Relaxed crystal structures

Hf2GeO6 (P-31c), relaxed in r2SCAN:
{"group": "P-31c", "cell": {"a": 5.096, "c": 9.052}, "sites": [["Hf", "2b", 0, 0, 0], ["Hf", "2c", "1/3", "2/3", 0.25], ["Ge", "2d", "2/3", "1/3", 0.25], ["O", "12i", 0.026, 0.3536, 0.6323]]}

Hf2GeO6 (C2/c), relaxed in r2SCAN:
{"group": "I2/a", "cell": {"a": 14.75, "b": 10.423, "c": 4.982, "beta": 89.27}, "sites": [["Ge", "8f", 0.9125, 0.1246, -0.0162], ["Hf", "8f", 0.0784, 0.1267, 0.4805], ["Hf", "4e", 0.25, 0.13, 0], ["Hf", "4e", 0.25, 0.6235, 0], ["O", "8f", 0.0031, 0.2009, 0.1501], ["O", "8f", 0.8276, 0.2142, 0.8196], ["O", "8f", 0.9732, 0.0478, 0.7179], ["O", "8f", 0.8524, 0.0308, 0.2216], ["O", "8f", 0.1609, 0.2227, 0.7528], ["O", "8f", 0.1872, 0.0346, 0.2998]]}

Hf2GeO6 (P21/c), no spin, relaxed in r2SCAN:
{"group": "P2_1/c", "cell": {"a": 7.756, "b": 10.622, "c": 4.979, "beta": 109.03}, "sites": [["Ge", "4e", 0.8201, 0.121, 0.8891], ["Hf", "4e", 0.1497, 0.134, 0.5609], ["Hf", "4e", 0.5078, 0.12, 0.2595], ["O", "4e", -0.0083, 0.2009, 0.156], ["O", "4e", 0.6545, 0.2145, 0.6392], ["O", "4e", 0.9513, 0.0452, 0.7011], ["O", "4e", 0.6785, 0.0345, 0.0429], ["O", "4e", 0.3047, 0.2095, 0.9477], ["O", "4e", 0.3614, 0.0465, 0.4972]]}

Hf2GeO6 (P-1), relaxed in r2SCAN:
{"group": "P-1", "cell": {"a": 4.954, "b": 6.351, "c": 14.287, "alpha": 109.6, "beta": 90, "gamma": 66.31}, "sites": [["Hf", "2i", 0.6754, 0.151, 0.9589], ["Hf", "2i", 0.0042, 0.5168, 0.1275], ["Hf", "2i", 0.6632, 0.1676, 0.4594], ["Hf", "2i", 0.3287, 0.8113, 0.7858], ["Ge", "2i", 0.3267, 0.8452, 0.2931], ["Ge", "2i", -0.0032, 0.4918, 0.6211], ["O", "2i", 0.8828, 0.2203, 0.0804], ["O", "2i", 0.5805, 0.8526, 0.9022], ["O", "2i", 0.2719, 0.4314, 0.9936], ["O", "2i", 0.9778, 0.1463, 0.8649], ["O", "2i", 0.4712, 0.9081, 0.408], ["O", "2i", 0.3125, 0.5584, 0.2328], ["O", "2i", 0.9467, 0.0644, 0.3256], ["O", "2i", 0.5629, 0.8431, 0.1996], ["O", "2i", 0.1262, 0.5558, 0.7381], ["O", "2i", 0.9722, 0.2082, 0.5605], ["O", "2i", 0.6197, 0.7173, 0.6527], ["O", "2i", 0.2705, 0.4908, 0.54]]}

Hf2GeO6 (P-1), relaxed in r2SCAN:
{"group": "P-1", "cell": {"a": 6.321, "b": 6.981, "c": 9.412, "alpha": 68.12, "beta": 92.9, "gamma": 90}, "sites": [["Hf", "2i", 0.7443, 0.8794, 0.0054], ["Hf", "2i", 0.7611, 0.3761, 0.0001], ["Hf", "2i", 0.088, 0.7012, 0.3389], ["Hf", "2i", 0.402, 0.046, 0.6601], ["Ge", "2i", 0.087, 0.2056, 0.3285], ["Ge", "2i", 0.4166, 0.54, 0.6673], ["O", "2i", 0.8019, 0.8182, 0.2261], ["O", "2i", 0.457, 0.8926, 0.9037], ["O", "2i", 0.8544, 0.1608, 0.9096], ["O", "2i", 0.8928, 0.6543, 0.9723], ["O", "2i", 0.1146, 0.1496, 0.5275], ["O", "2i", 0.8309, 0.2115, 0.242], ["O", "2i", 0.1692, 0.4656, 0.2526], ["O", "2i", 0.229, 0.0064, 0.294], ["O", "2i", 0.4466, 0.4688, 0.8716], ["O", "2i", 0.163, 0.5405, 0.5739], ["O", "2i", 0.4896, 0.8038, 0.5811], ["O", "2i", 0.5541, 0.3305, 0.6454]]}

Hf2GeO6 (P21/c), relaxed in r2SCAN:
{"group": "P2_1/c", "cell": {"a": 14.768, "b": 10.462, "c": 4.954, "beta": 89.43}, "sites": [["Ge", "4e", 0.9206, 0.1214, 0.0093], ["Ge", "4e", 0.2478, 0.1254, -0.0007], ["Hf", "4e", 0.583, 0.1327, -0.0038], ["Hf", "4e", 0.0829, 0.1263, 0.501], ["Hf", "4e", 0.4122, 0.1223, 0.4876], ["Hf", "4e", 0.7572, 0.1259, 0.5163], ["O", "4e", 0.0077, 0.207, 0.1738], ["O", "4e", 0.8309, 0.2034, 0.8517], ["O", "4e", 0.9753, 0.0422, 0.7358], ["O", "4e", 0.8624, 0.0428, 0.2775], ["O", "4e", 0.3355, 0.21, 0.1611], ["O", "4e", 0.1596, 0.2049, 0.8251], ["O", "4e", 0.3091, 0.0338, 0.7595], ["O", "4e", 0.1895, 0.0469, 0.2682], ["O", "4e", 0.6741, 0.219, 0.2429], ["O", "4e", 0.4951, 0.2281, 0.7559], ["O", "4e", 0.6492, 0.0386, 0.7042], ["O", "4e", 0.5156, 0.0234, 0.2605]]}

Hf2GeO6 (C2/c), relaxed in r2SCAN:
{"group": "I2/a", "cell": {"a": 4.968, "b": 31.209, "c": 4.927, "beta": 90.51}, "sites": [["Hf", "4e", 0.75, 0.0411, 0], ["Ge", "4e", 0.75, 0.3729, 0], ["Ge", "4e", 0.75, 0.7082, 0], ["Hf", "4e", 0.25, 0.0429, 0.5], ["Hf", "4e", 0.25, 0.3744, 0.5], ["Hf", "4e", 0.25, 0.7087, 0.5], ["O", "8f", 0.0479, 0.0728, 0.1904], ["O", "8f", 0.9914, 0.0096, 0.7433], ["O", "8f", 0.9804, 0.404, 0.1946], ["O", "8f", 0.9253, 0.3459, 0.7365], ["O", "8f", 0.0172, 0.7361, 0.1688], ["O", "8f", 0.9223, 0.6807, 0.7346]]}

Hf2GeO6 (Pbcn), relaxed in r2SCAN:
{"group": "Pbcn", "cell": {"a": 14.352, "b": 5.459, "c": 5.051}, "sites": [["Ge", "4c", 0, 0.1613, 0.25], ["Hf", "8d", 0.161, 0.3017, 0.7067], ["O", "8d", 0.0836, 0.3858, 0.3769], ["O", "8d", 0.0728, 0.0905, 0.9392], ["O", "8d", 0.2603, 0.0938, 0.5294]]}

Hf2TiO6 (C2/c), no spin, relaxed in r2SCAN:
{"group": "I2/a", "cell": {"a": 14.805, "b": 10.409, "c": 5.034, "beta": 94.02}, "sites": [["Ti", "8f", 0.9118, 0.1026, -0.0093], ["Hf", "8f", 0.0763, 0.1298, 0.4779], ["Hf", "4e", 0.25, 0.1199, 0], ["Hf", "4e", 0.25, 0.6284, 0], ["O", "8f", 0, 0.208, 0.1489], ["O", "8f", 0.8271, 0.211, 0.8324], ["O", "8f", 0.9912, 0.0358, 0.7374], ["O", "8f", 0.8406, 0.0318, 0.2518], ["O", "8f", 0.1607, 0.2217, 0.7671], ["O", "8f", 0.1722, 0.03, 0.2626]]}

Hf2TiO6 (P-1), no spin, relaxed in r2SCAN:
{"group": "P-1", "cell": {"a": 5.068, "b": 6.084, "c": 7.307, "alpha": 110.88, "beta": 89.72, "gamma": 69.25}, "sites": [["Ti", "2i", 0.6703, 0.2111, 0.8914], ["Hf", "2i", -0.0239, 0.4976, 0.2508], ["Hf", "2i", 0.3817, 0.8367, 0.6232], ["O", "2i", 0.7722, 0.2365, 0.1398], ["O", "2i", 0.6895, 0.8775, 0.7996], ["O", "2i", 0.274, 0.4394, 1.0165], ["O", "2i", 0.9972, 0.1388, 0.7152], ["O", "2i", 0.2251, 0.5494, 0.4829], ["O", "2i", 0.5569, 0.7885, 0.3493]]}
